Relaxed structures from a DFT study of a free-standing 0.56 nm diameter [001] nanowire of TiSi2 (Fddd); with a the shortest axis and c the longest, 15 atoms per repeat

They can include metastable forms, forms that only their symmetry keeps from distorting, and reference structures, such as a clean host or a free molecule. Many lattices were held, and may come from another functional.

A wire (10 Si and 5 Ti atoms), relaxed in PBEsol:
15
Lattice="8.5245 0 0 0 16.6 0 0 -8.3 14.376" pbc="T F F"
Si 3.593 4.633 5.012
Ti 6.054 4.538 5.492
Si 2.135 2.84 5.648
Si 6.554 2.178 6.072
Si 8.437 3.551 6.406
Si 7.894 5.944 6.545
Ti 1.857 5.312 6.733
Si 4.24 5.99 6.998
Ti 4.333 3.215 7.1
Si 1.814 2.915 8.085
Si 6.162 5.151 8.077
Ti 6.981 2.798 8.438
Ti 0.245 4.809 8.693
Si 3.035 4.846 8.931
Si 4.862 3.531 9.589

A wire (10 Si and 5 Ti atoms, net moment 0.1 μB), relaxed in r2SCAN:
15
Lattice="8.5245 0 0 0 16.6 0 0 -8.3 14.376" pbc="T F F"
Si 3.588 4.684 5.013
Ti 6.056 4.504 5.475
Si 2.146 2.858 5.64
Si 6.579 2.144 6.061
Si 8.45 3.539 6.419
Si 7.913 5.932 6.493
Ti 1.866 5.324 6.725
Si 4.232 6.007 7.038
Ti 4.331 3.215 7.108
Si 6.177 5.172 8.038
Si 1.822 2.913 8.074
Ti 6.938 2.783 8.44
Ti 0.213 4.791 8.732
Si 3.021 4.828 8.943
Si 4.862 3.557 9.621
